Relaxed surfaces of Hg4CdTe5 (P21)

Miller indices refer to the conventional cell with roughly a = 16.4 Å, b = 7.5 Å, c = 19.9 Å, beta = 110.5°. A slab's termination, or an adsorbate's site, needn't be the most stable one. Unless it was free, the lattice is the bulk crystal's, which may come from another functional.

A (110) slab (18 Cd, 72 Hg and 90 Te atoms), relaxed in r2SCAN+rVV10 with the first 43 atoms held:
180
Lattice="18.0871 0 0 -6.2702 18.8622 0 0 0 34.4716" pbc="T T F"
Te 1.474 13.272 14.866
Te 5.89 1.848 15.006
Hg 4.228 12.626 14.961
Hg 8.645 1.516 15.221
Hg 15.99 4.092 15.233
Te 12.278 10.161 15.2
Cd -3.747 12.063 15.442
Hg 5.116 16.323 15.541
Hg 6.972 9.125 15.597
Te 4.283 9.82 15.557
Te 15.136 6.65 16.014
Te 2.676 17.548 16.006
Cd -0.84 8.528 16.195
Hg -2.239 15.762 16.214
Te 7.221 6.376 16.441
Hg 9.895 5.513 16.544
Te -4.726 14.506 16.47
Te 0.018 2.878 16.637
Hg 1.645 5.102 16.722
Te 5.703 13.983 16.892
Hg 12.814 2.687 16.986
Hg 8.668 13.26 17.042
Te -1.822 10.979 17.181
Te 10.051 2.799 17.306
Hg 0.323 12.818 17.426
Te 8.372 10.553 17.636
Hg 5.441 2.121 17.699
Cd 11.079 9.81 17.728
Te 1.081 7.523 17.982
Hg 3.356 9.243 18.135
Te 11.265 7.094 18.458
Te -0.663 15.256 18.452
Hg 1.667 16.846 18.546
Cd 13.949 6.263 18.563
Te 3.775 4.102 18.671
Te 9.536 15.232 18.764
Hg 6.027 5.717 18.928
Hg 16.873 3.498 18.993
Te 2.244 11.704 19.151
Hg 4.062 13.808 19.191
Hg 12.107 14.17 19.184
Te 14.099 3.543 19.319
Te 6.826 0.545 19.506
Te 1.758 17.57 6.779
Te 14.055 7.233 6.911
Te 6.08 5.997 7.184
Te 12.257 14.787 7.231
Te -0.916 3.17 7.6
Hg 4.244 16.956 7.736
Te 4.631 14.15 7.831
Cd -2.067 8.702 8.121
Te 9.172 3.072 8.219
Te -2.811 11.39 8.221
Hg -3.432 15.196 8.198
Hg 8.42 6.337 8.364
Te 7.425 10.348 8.558
Hg 1.458 3.59 8.656
Hg 6.999 13.061 8.726
Te 0.216 7.432 9.116
Hg 13.805 6.051 9.249
Te 5.832 18.77 9.163
Hg 11.554 3.242 9.316
Hg 1.443 16.949 9.316
Cd -0.858 12.82 9.435
Hg 4.876 6.448 9.544
Hg 9.973 9.976 9.594
Hg 7.511 16.791 9.623
Te 10.609 7.232 9.662
Te -1.302 15.588 9.748
Hg 11.863 15.069 9.877
Hg 16.608 3.796 10.112
Cd 1.78 9.424 10.092
Te 3.596 3.833 10.199
Te 8.865 14.603 10.196
Te 1.558 12.127 10.524
Hg 3.862 14.186 10.486
Hg 8.446 3.326 10.846
Te 13.672 3.795 10.832
Cd 14.192 10.82 10.766
Te 11.564 11.891 10.756
Te 4.214 8.552 11.2
Hg 6.542 10.306 11.212
Te 14.3 8.108 11.539
Cd -1.058 7.462 11.651
Te 2.51 16.322 11.73
Hg 4.744 18.101 11.773
Te 6.845 5.272 11.91
Hg 9.165 6.839 12.052
Te -5.332 16.348 12.096
Hg 1.98 4.555 12.266
Hg -2.731 15.161 12.266
Te 5.38 12.711 12.353
Te -0.772 4.728 12.571
Te 9.931 1.752 12.708
Hg 7.296 14.717 12.696
Te -2.607 12.404 12.841
Cd 0.135 11.703 12.943
Te 8.332 9.356 13.156
Hg 10.522 11.183 13.233
Hg 12.085 3.5 13.376
Te 0.315 8.957 13.645
Te 6.772 17.294 13.557
Hg 3.011 8.031 13.738
Te -1.495 17.07 13.948
Te 11.082 5.991 14.027
Cd 13.315 7.752 14.13
Hg 11.784 14.887 14.177
Te 9.374 13.569 14.352
Hg 0.986 15.979 14.383
Te 3.365 5.4 14.537
Hg 6.312 4.538 14.561
Te 14.107 2.093 14.682
Cd -3.001 10.715 19.728
Te 12.366 11.412 19.658
Te 5.273 8.288 19.892
Hg 9 2.352 20.064
Te 15.29 7.949 20.346
Hg 7.307 10.255 20.289
Hg -0.131 7.034 20.53
Te 3.581 16.226 20.464
Te 7.954 4.85 20.83
Te -4.557 15.976 20.752
Cd 10.097 6.687 20.98
Te 6.196 12.717 21.005
Hg 8.753 13.908 21.05
Hg -2.035 14.852 21.069
Te 0.171 4.359 21.256
Hg 3.109 3.559 21.35
Te 10.983 1.092 21.562
Hg -1.148 18.748 21.609
Te -1.575 12.149 21.685
Te 2.545 0.885 21.821
Hg 1.292 11.599 21.787
Hg 12.838 3.166 21.891
Te 9.163 9.105 22.08
Cd 11.232 11.045 22.236
Hg 3.985 8.052 22.346
Te 1.257 8.771 22.343
Hg 1.81 15.328 22.358
Cd 14.132 7.508 22.84
Te 11.963 5.658 22.886
Hg 12.781 14.68 23.023
Te -0.652 16.412 23.009
Te 4.164 5.325 23.233
Te 15.017 1.863 23.313
Te 10.243 13.432 23.321
Te 7.062 1.708 23.507
Hg 7.022 4.58 23.528
Hg 5.146 13.151 23.603
Hg -1.115 3.827 23.754
Te 13.25 9.974 23.909
Te 2.344 13.037 23.874
Hg 9.861 1.771 23.97
Te 5.41 9.872 24.098
Hg -2.647 12.041 24.285
Hg 2.211 1.099 24.528
Te -1.809 6.559 24.503
Cd 7.926 8.622 24.621
Hg 0.347 8.762 24.965
Hg 13.163 2.32 25.124
Hg 2.28 5.104 25.247
Hg 5.502 0.658 25.364
Cd 10.631 5.417 25.433
Te -4.087 14.131 25.443
Te 6.564 14.548 25.442
Te 7.913 6.024 25.66
Hg 8.182 12.481 25.685
Te 0.617 3 25.809
Hg 3.818 8.631 25.778
Cd 11.495 9.278 25.888
Hg -1.929 15.789 25.893
Hg 14.24 6.659 26.173
Te -1.16 10.664 26.278
Te 10.853 2.666 26.375
Hg 0.171 12.999 26.413
Te -2.84 18.512 26.633
Te 9.053 10.174 26.75
Te 1.874 7.301 26.963
Te 0.531 15.53 27.038
Te 11.968 6.966 27.467

A (111) slab (12 Cd, 48 Hg and 60 Te atoms), relaxed in r2SCAN+rVV10 with the first 44 atoms held:
120
Lattice="18.0871 0 0 -3.1251 21.029 0 0 0 26.4044" pbc="T T F"
Te 4.62 15.864 10.99
Cd -0.602 14.534 11.146
Te 9.953 20.086 11.111
Te 9.971 2.321 11.283
Hg 4.227 18.637 11.286
Te 1.694 19.758 11.363
Te 6.92 5.958 11.638
Hg 1.932 5.282 11.748
Te 17.244 5.22 12.071
Te 4.226 9.419 12.088
Cd -0.993 8.038 12.232
Hg 12.144 3.813 12.325
Hg 9.172 7.404 12.402
Te 14.41 8.859 12.401
Te 1.323 12.948 12.443
Cd 14.224 11.665 12.584
Hg 8.261 18.535 12.612
Te 11.517 12.398 12.736
Hg 6.501 10.997 12.787
Te -1.58 16.516 12.907
Hg 11.813 15.152 13.047
Te 8.849 15.885 13.137
Hg 0.906 17.788 13.068
Te 14.137 2.148 13.29
Hg 3.468 14.61 13.267
Te 5.821 19.545 13.447
Te 5.89 1.832 13.519
Hg 8.645 1.448 13.616
Te 11.114 5.943 13.853
Hg 6.248 4.531 13.987
Te 3.321 5.369 14.15
Te 8.366 9.494 14.194
Hg 2.998 8.127 14.315
Hg 15.99 3.884 14.457
Te 0.313 8.998 14.534
Te 5.389 13 14.541
Cd 13.231 7.625 14.639
Cd 0.155 11.815 14.74
Te 15.52 12.562 14.936
Te 2.482 16.588 15.024
Hg 10.368 11.292 15.102
Hg 7.207 14.979 15.257
Te 12.681 16.464 15.311
Hg 15.253 15.323 15.367
Te 16.849 5.735 7.177
Te 12.611 1.58 7.473
Te 8.843 5.279 7.509
Hg 10.981 3.636 7.585
Te 6.228 8.686 7.758
Te 14.497 9 7.77
Hg 12.834 11.075 7.828
Te 10.955 12.91 7.758
Hg 1.118 5.905 8.305
Te 3.13 12.132 8.257
Te 8.721 16.02 8.426
Hg 6.964 17.976 8.518
Hg 8.717 7.944 8.674
Te 0.292 15.734 8.714
Hg 5.64 11.209 8.825
Te 5.419 20.044 8.946
Hg 11.089 0.203 9.278
Cd 2.749 14.663 9.315
Te 3.462 5.313 9.48
Cd 16.277 10.4 9.472
Hg 15.803 5.236 9.606
Hg -0.217 18.203 9.754
Te 13.049 5.048 9.913
Te 0.442 8.882 9.947
Hg 4.911 7.69 10.011
Hg 13.17 7.81 9.965
Hg 10.508 17.606 10.04
Hg 8.605 4.368 10.09
Te -2.239 19.994 10.062
Hg 10.35 11.94 10.201
Te 15.332 12.842 10.283
Te 10.527 8.935 10.439
Te 12.64 15.873 10.44
Te 7.491 12.316 10.58
Cd 2.212 10.923 10.666
Hg 14.4 17.886 10.676
Hg 7.411 15.152 10.8
Te 0.125 2.264 15.396
Hg 4.665 18.291 15.687
Hg 13.166 1.948 15.79
Te 10.244 2.217 15.878
Te 15.243 6.12 16.007
Hg 5.237 1.116 16.078
Hg 1.803 4.347 16.32
Te 7.333 5.821 16.258
Hg 10.17 5.153 16.36
Te 12.354 9.702 16.367
Te 4.414 9.4 16.514
Hg 7.19 8.771 16.613
Te 9.342 13.388 16.674
Hg 0.812 15.043 16.716
Hg 3.881 12.401 16.823
Cd -0.773 8.051 17.002
Hg 12.029 14.455 17.042
Hg 8.543 0.584 17.072
Te 6.888 17.14 17.074
Hg 16.338 2.217 17.238
Cd 14.758 11.155 17.303
Te 1.188 12.432 17.334
Hg 5.533 4.272 17.422
Te -1.323 16.611 17.546
Te 3.363 20.062 17.61
Hg 2.795 7.709 17.737
Cd 13.538 5.007 17.826
Te 3.653 2.518 17.945
Cd 10.741 8.37 18.124
Te 13.962 2.212 18.441
Te 0.883 6.019 18.365
Hg 7.901 11.794 18.386
Hg 5.962 15.053 18.382
Hg 15.24 14.717 18.586
Te 11.123 5.705 18.913
Te 16.316 9.66 18.924
Te 8.286 9.166 19.149
Te 13.256 13.038 19.059
Te 5.376 12.672 19.333

A (111) slab (18 Cd, 72 Hg and 90 Te atoms), relaxed in r2SCAN+rVV10 with the first 42 atoms held:
180
Lattice="18.0871 0 0 -3.1251 21.029 0 0 0 32.4814" pbc="T T F"
Te 3.321 5.369 14.15
Te 8.366 9.494 14.194
Hg 2.998 8.127 14.315
Hg 15.99 3.884 14.457
Te 0.313 8.998 14.534
Te 5.389 13 14.541
Cd 13.231 7.625 14.639
Cd 0.155 11.815 14.74
Te 15.52 12.562 14.936
Te 2.482 16.588 15.024
Hg 10.368 11.292 15.102
Hg 7.207 14.979 15.257
Te 12.681 16.464 15.311
Te 0.018 2.282 15.395
Hg 15.253 15.323 15.367
Hg 4.812 18.062 15.626
Hg 12.814 1.989 15.664
Te 10.051 1.991 16.002
Te 15.136 6.054 16.02
Hg 5.441 1.223 16.156
Hg 1.645 4.36 16.192
Hg 9.895 4.806 16.156
Te 7.221 5.657 16.336
Hg 6.972 8.53 16.423
Te 12.278 9.639 16.381
Te 4.283 9.202 16.609
Te 9.301 13.3 16.705
Cd -0.84 7.773 16.797
Hg 4.228 12.05 16.949
Hg 11.791 14.497 16.981
Te 1.474 12.692 17.067
Cd 14.34 11.362 17.223
Te 6.808 16.914 17.188
Hg 1.082 15.465 17.363
Te -1.451 16.585 17.44
Te 3.7 20.178 17.36
Te 3.775 2.785 17.715
Hg 16.873 2.109 17.825
Te 14.099 2.048 18.148
Te 1.081 6.246 18.165
Cd 13.949 4.865 18.309
Hg 8.999 0.64 18.402
Te 17.017 5.794 7.106
Te 12.447 1.58 7.375
Hg 10.769 3.589 7.544
Te 8.654 5.239 7.639
Te 14.464 8.953 7.698
Te 10.843 12.798 7.745
Te 6.15 8.667 7.847
Hg 12.757 10.987 7.762
Hg 1.249 5.829 8.315
Te 3.18 12.271 8.321
Te 8.447 15.859 8.334
Hg 6.774 17.889 8.514
Hg 8.663 7.937 8.728
Te 0.345 15.752 8.8
Hg 5.644 11.229 8.88
Te 5.329 20.057 8.872
Hg 11.021 0.172 9.235
Cd 16.272 10.344 9.343
Hg 15.854 5.292 9.476
Cd 2.839 14.773 9.49
Te 3.493 5.239 9.646
Te 13.095 5.091 9.681
Hg 10.259 17.417 9.8
Hg -0.207 18.208 9.837
Te 0.471 8.918 9.896
Hg 13.079 7.851 9.958
Hg 4.875 7.665 10.121
Te 15.249 12.788 10.099
Te -2.246 19.994 10.069
Hg 8.608 4.335 10.264
Te 12.559 15.867 10.261
Te 10.519 9.022 10.394
Hg 10.645 12.231 10.357
Hg 14.257 17.941 10.455
Te 7.615 12.182 10.586
Cd 2.155 11.024 10.651
Hg 7.264 14.936 10.834
Te 9.87 19.898 10.91
Cd -0.834 14.518 11.09
Te 4.678 16.039 11.132
Te 10.116 2.307 11.322
Hg 4.293 18.994 11.319
Te 1.649 19.663 11.612
Hg 1.764 5.23 11.794
Te 7.016 6.092 11.751
Te 17.124 5.214 12.044
Hg 12.418 3.938 12.101
Te 4.138 9.49 12.112
Cd -0.957 8.077 12.159
Hg 9.409 7.438 12.421
Te 14.407 8.832 12.388
Te 1.233 13.009 12.445
Cd 14.343 11.667 12.469
Hg 8.289 18.454 12.615
Hg 6.45 10.963 12.778
Te 11.643 12.512 12.883
Hg 11.896 15.409 12.906
Te -1.844 16.462 12.894
Te 8.826 15.787 13.1
Hg 0.606 17.644 13.115
Hg 3.439 14.596 13.24
Te 14.148 2.108 13.328
Hg 8.659 1.456 13.501
Te 5.898 1.828 13.539
Te 5.947 19.581 13.571
Hg 6.245 4.534 13.927
Te 11.2 5.848 13.888
Hg 6.069 4.245 18.455
Te 11.272 5.693 18.493
Te 16.2 9.695 18.616
Cd 11.169 8.504 18.698
Hg 5.076 15.474 18.702
Hg 3.441 7.739 18.804
Te 8.425 9.203 18.797
Te 13.453 13.417 18.96
Hg 8.719 11.957 19.068
Hg 0.356 11.273 19.187
Te 5.746 12.805 19.163
Hg -2.052 14.676 19.244
Hg 2.099 19.015 19.273
Te 7.823 19.968 19.497
Te 2.592 16.253 19.707
Te -0.569 19.603 19.766
Hg 2.982 1.301 19.895
Te 7.957 2.755 20.03
Te 0.113 2.17 20.317
Hg -0.182 4.97 20.303
Hg 12.825 0.824 20.375
Te 5.208 6.277 20.379
Cd 10.068 4.511 20.716
Te 15.207 5.684 20.728
Te 2.31 9.851 20.671
Cd 15.144 8.509 20.961
Hg 7.229 8.142 21.09
Te 12.403 9.32 21.127
Hg 12.106 12.135 21.091
Te -0.693 13.197 21.138
Hg 4.078 11.939 21.176
Te 11.888 20.164 21.424
Te 9.492 13.072 21.495
Te 3.839 20.061 21.699
Hg 6.673 19.869 21.949
Hg 1.32 14.945 21.978
Te 12.044 2.951 22.091
Te 4.147 2.615 22.211
Hg -1.022 18.935 22.386
Hg 16.666 1.131 22.495
Hg 6.916 1.816 22.514
Te 9.175 6.55 22.476
Te 1.21 6.248 22.566
Te 6.139 10.191 22.713
Hg 3.919 5.498 22.772
Hg 15.584 11.745 22.928
Hg 0.809 9.315 22.95
Te 3.741 13.991 23.13
Hg 2.3 18.411 23.068
Cd 14.081 4.739 23.216
Hg 8.794 11.042 23.196
Hg 9.974 20.095 23.221
Te 13.556 13.492 23.412
Hg 2.354 1.141 23.469
Cd 11.536 7.925 23.519
Te 16.21 9.195 23.515
Hg -0.391 4.554 23.807
Cd 10.342 1.814 23.901
Te 0.291 16.883 23.86
Te -2.619 20.429 24.149
Cd 7.554 5.155 24.182
Hg 4.789 8.557 24.45
Hg 12.03 11.639 24.522
Hg 2.928 11.874 24.465
Te 7.665 20.076 24.542
Te 15.854 2.826 24.556
Te 7.937 2.508 25.004
Te 13.286 6.553 25.048
Te 5.119 5.95 25.255
Te 10.193 9.888 25.262
Te 2.302 9.521 25.456

A (111) slab (12 Cd, 48 Hg and 60 Te atoms), relaxed in r2SCAN+rVV10 with the first 41 atoms held:
120
Lattice="18.0871 0 0 -3.1251 21.029 0 0 0 26.6902" pbc="T T F"
Te 7.964 1.901 11.34
Te 13.116 5.494 11.259
Te 10.065 9.131 11.614
Hg 5.077 8.454 11.724
Te 2.302 8.393 12.048
Te 7.371 12.591 12.064
Cd 2.152 11.21 12.209
Hg 15.289 6.985 12.301
Hg 12.317 10.577 12.378
Te -0.532 12.031 12.377
Te 4.468 16.121 12.419
Hg 14.531 0.679 12.589
Cd -0.717 14.838 12.561
Te 14.662 15.571 12.713
Hg 9.647 14.17 12.763
Te 1.565 19.689 12.883
Hg 14.958 18.325 13.023
Hg 4.051 20.96 13.045
Te 11.994 19.057 13.114
Hg 6.613 17.783 13.243
Te 17.282 5.321 13.267
Te 12.092 1.689 13.423
Te 9.035 5.004 13.496
Hg 11.79 4.621 13.593
Te 14.259 9.116 13.829
Hg 9.394 7.703 13.963
Te 6.466 8.541 14.126
Te 11.511 12.667 14.17
Hg 6.143 11.3 14.292
Hg 1.048 7.056 14.433
Te 3.458 12.171 14.511
Te 8.535 16.173 14.518
Cd 16.376 10.797 14.615
Cd 3.301 14.987 14.716
Te 0.578 15.734 14.912
Te 5.627 19.76 15.001
Hg 13.514 14.465 15.078
Hg 10.353 18.152 15.234
Hg 0.311 18.496 15.343
Te -2.26 19.637 15.288
Te 3.163 5.455 15.371
Te 2.119 9.047 6.898
Te 12.166 8.506 7.518
Te 9.295 11.959 7.727
Te -0.466 12.176 7.714
Te 14.078 16.089 7.678
Hg -2.123 14.272 7.781
Hg 4.467 9.136 8.097
Te 6.329 15.435 8.298
Hg 14.59 8.333 8.533
Te 11.861 19.357 8.481
Te 11.732 2.462 8.641
Hg 11.751 11.162 8.617
Hg 13.53 0.56 8.651
Te 3.526 18.859 8.742
Hg 8.833 14.498 8.872
Hg 1.469 8.597 9.429
Cd 1.379 13.53 9.423
Te 6.651 8.477 9.483
Cd 6.044 17.96 9.472
Hg 6.101 0.32 9.706
Hg 16.21 11.237 9.948
Te 3.631 12.038 9.944
Te 4.034 2.074 9.958
Hg 8.095 10.89 9.997
Hg 11.743 7.521 10.141
Te 16.686 8.367 10.133
Hg 13.453 15.362 10.189
Te 0.342 15.937 10.208
Hg 13.873 20.79 10.157
Te 13.577 12.16 10.391
Te -2.211 18.937 10.427
Cd 5.389 14.147 10.63
Te 10.621 15.633 10.636
Hg 10.438 18.563 10.738
Hg -0.453 20.96 10.652
Te 15.972 2.16 10.843
Hg 10.612 1.381 10.862
Cd 2.415 17.684 11.089
Te 7.762 19.327 11.151
Hg 11.041 0.258 15.584
Hg 16.111 5.138 15.693
Te 13.283 5.441 15.913
Hg 8.574 4.034 16.026
Te 0.234 9.26 16
Te 10.394 9.095 16.221
Hg 5.085 7.339 16.328
Hg 13.176 8.373 16.329
Te 15.468 12.821 16.361
Te 7.482 12.674 16.486
Hg 10.286 12.127 16.617
Te 12.522 16.531 16.646
Cd 2.43 10.947 16.856
Te 4.594 16.278 16.914
Hg 11.715 3.596 17.031
Hg 15.128 17.632 17.009
Hg 7.422 15.731 17.053
Te 9.954 20.114 17.141
Hg 1.283 5.343 17.208
Cd -0.406 14.422 17.222
Hg 8.735 7.352 17.333
Te 1.662 19.986 17.426
Hg 4.434 19.406 17.588
Te 9.678 2.052 17.675
Hg 6.002 10.855 17.698
Te 6.865 5.584 17.841
Cd 16.583 8.085 17.791
Cd 13.772 11.583 18.139
Hg 3.159 14.438 18.129
Te 4.099 9.137 18.325
Te 16.989 5.32 18.373
Hg 10.946 15.206 18.489
Hg 0.309 18.047 18.569
Hg 8.064 18.958 18.719
Te 1.276 12.703 18.789
Te 14.214 8.913 18.869
Te 11.37 12.47 19.137
Te -1.608 16.28 19.068
Te 8.571 16.13 19.492
Te 5.746 19.618 19.915

A (111) slab (18 Cd, 72 Hg and 90 Te atoms), relaxed in r2SCAN+rVV10 with the first 42 atoms held:
180
Lattice="18.0871 0 0 -3.1251 21.029 0 0 0 32.7672" pbc="T T F"
Hg 6.143 11.3 14.292
Hg 1.048 7.056 14.433
Te 3.458 12.171 14.511
Te 8.535 16.173 14.518
Cd 16.376 10.797 14.615
Cd 3.301 14.987 14.716
Te 0.578 15.734 14.912
Te 5.627 19.76 15.001
Hg 13.514 14.465 15.078
Hg 10.353 18.152 15.234
Hg 0.311 18.496 15.343
Te -2.26 19.637 15.288
Te 3.163 5.455 15.371
Hg 11.082 0.206 15.602
Hg 15.96 5.161 15.641
Te 13.196 5.164 15.979
Te 0.194 9.226 15.997
Hg 8.586 4.395 16.133
Hg 13.04 7.979 16.132
Hg 4.791 7.533 16.168
Te 10.366 8.829 16.312
Hg 10.117 11.703 16.399
Te 15.423 12.812 16.357
Te 7.428 12.374 16.585
Te 12.447 16.472 16.681
Cd 2.305 10.945 16.773
Hg 7.373 15.222 16.925
Te 4.62 15.864 17.044
Hg 14.936 17.669 16.957
Cd -0.602 14.534 17.199
Te 9.953 20.086 17.165
Te 9.971 2.321 17.336
Hg 4.227 18.637 17.34
Te 1.694 19.758 17.417
Te 6.92 5.958 17.691
Hg 1.932 5.282 17.801
Te 17.244 5.22 18.125
Te 4.226 9.419 18.141
Cd -0.993 8.038 18.286
Hg 12.144 3.813 18.378
Hg 9.172 7.404 18.455
Te 14.41 8.859 18.454
Te 2.181 8.944 6.934
Te 12.126 8.496 7.727
Te -0.476 12.04 7.719
Hg 15.899 14.083 7.739
Te 13.983 15.881 7.713
Te 9.282 12.061 7.821
Hg 4.507 9.043 8.163
Te 6.268 15.456 8.291
Te 11.672 19.189 8.415
Hg 13.204 0.273 8.6
Hg 14.571 8.379 8.691
Hg 11.721 11.17 8.703
Te 11.592 2.305 8.815
Te 3.412 19.02 8.8
Hg 8.783 14.641 8.951
Cd 1.36 13.499 9.326
Hg 1.393 8.54 9.438
Cd 5.893 17.976 9.433
Te 6.699 8.516 9.592
Hg 5.944 0.44 9.89
Te 3.657 12.082 9.851
Hg 13.493 20.629 9.944
Hg 7.959 11.025 10.028
Te 0.305 15.928 10.03
Te 3.831 2.15 10.073
Hg 16.272 11.217 10.078
Te 16.691 8.341 10.265
Te -2.347 18.898 10.346
Hg 11.712 7.463 10.435
Te 13.634 12.192 10.399
Hg 13.838 15.439 10.352
Hg 2.349 0.029 10.499
Te 10.779 15.504 10.627
Cd 5.307 14.221 10.655
Hg 10.243 0.959 10.774
Hg 10.587 18.315 10.937
Te 7.802 19.171 11.042
Te 13.179 5.26 11.096
Cd 2.287 17.688 11.051
Te 16.74 1.982 11.236
Te 7.816 1.832 11.667
Te 10.104 9.293 11.708
Hg 5.064 8.467 11.808
Te 2.311 8.431 12.057
Cd 2.22 11.311 12.124
Te 7.311 12.718 12.133
Hg 15.16 6.75 12.328
Hg 12.51 10.6 12.407
Te 4.367 16.199 12.429
Hg 14.493 1.364 12.493
Te -0.483 12.113 12.455
Cd -0.659 14.98 12.451
Hg 9.687 14.169 12.782
Te 14.734 15.768 12.898
Hg 14.686 18.758 12.913
Te 1.277 19.606 12.873
Hg 3.721 20.775 13.124
Hg 6.602 17.803 13.19
Te 11.858 19.36 13.193
Te 11.937 1.6 13.319
Te -0.767 5.25 13.317
Hg 11.851 4.435 13.445
Te 9.082 5.015 13.518
Hg 9.459 7.691 13.906
Te 14.33 9.021 13.863
Te 6.505 8.547 14.203
Te 11.532 12.638 14.224
Te 1.361 12.959 18.49
Cd 14.255 11.67 18.637
Hg 8.235 18.637 18.685
Hg 6.518 11.05 18.842
Te 11.543 12.422 18.781
Te -1.417 16.627 18.904
Hg 11.732 15.22 19.054
Hg 8.349 1.084 19.197
Te 8.798 15.946 19.22
Hg 3.523 14.654 19.303
Hg 1.311 17.909 19.31
Te 14.068 2.065 19.447
Te 5.738 19.392 19.701
Te 5.702 1.757 19.759
Hg 6.224 4.456 19.901
Te 11.057 5.899 20.011
Hg 2.954 8.11 20.238
Hg 16.025 3.858 20.289
Te 3.279 5.331 20.281
Te 8.293 9.464 20.328
Cd 13.173 7.64 20.627
Te 0.28 8.96 20.694
Te 5.365 12.999 20.699
Cd 0.239 11.832 20.751
Hg 15.265 15.267 20.872
Hg 10.28 11.35 21.019
Te 15.556 12.446 21.064
Hg 7.167 15.042 21.314
Te 2.357 16.38 21.281
Te 0.08 2.238 21.416
Te 12.693 16.206 21.495
Te 10.075 2.199 21.658
Hg 12.887 1.994 21.891
Te 15.122 6.02 21.98
Hg 4.54 17.965 21.977
Te 7.264 5.85 22.217
Hg 5.384 0.932 22.372
Te 12.231 9.655 22.384
Hg 1.844 4.173 22.456
Hg 9.986 4.943 22.514
Te 4.321 9.43 22.53
Te 9.296 13.333 22.737
Hg 7.09 8.804 22.784
Hg 8.585 0.483 23.03
Cd -0.835 7.649 22.96
Te 1.374 13.122 23.063
Hg 16.228 2.192 23.19
Hg 4.117 12.376 23.172
Hg 11.933 14.174 23.162
Cd 14.462 11.122 23.349
Te -1.548 16.792 23.272
Te 6.761 16.913 23.305
Hg 5.529 4.265 23.424
Hg 2.771 7.677 23.751
Cd 13.441 4.925 23.852
Te 3.495 19.965 23.914
Te 3.691 2.507 24.079
Cd 10.626 8.33 24.178
Hg -0.047 11.204 24.186
Hg 0.887 16.299 24.324
Hg 15.17 14.863 24.417
Te 13.909 2.176 24.488
Te 0.908 5.948 24.469
Hg 7.801 11.888 24.541
Hg 4.979 15.475 24.835
Te 16.188 9.452 24.895
Te 11.071 5.686 24.977
Te 13.422 13.035 25.225
Te 8.242 9.204 25.265
Te 5.4 12.77 25.578
Te 2.8 16.551 26.103
